Relaxed crystal structures

Sr2Bi2Se5 (P-3m1), relaxed in r2SCAN:
{"group": "P-3m1", "cell": {"a": 4.291, "c": 17.248}, "sites": [["Sr", "2d", "1/3", "2/3", 0.1077], ["Bi", "2c", 0, 0, 0.3266], ["Se", "1a", 0, 0, 0], ["Se", "2d", "1/3", "2/3", 0.4117], ["Se", "2d", "1/3", "2/3", 0.7853]]}

Sr4GeBr4 (C2/m), relaxed in r2SCAN:
{"group": "C2/m", "cell": {"a": 15.233, "b": 4.575, "c": 10.893, "beta": 119.35}, "sites": [["Sr", "4i", 0.1895, 0, 0.2808], ["Sr", "4i", 0.4182, 0, 0.103], ["Ge", "2a", 0, 0, 0], ["Br", "4i", 0.2015, 0, 0.8041], ["Br", "4i", 0.3796, 0, 0.5881]]}
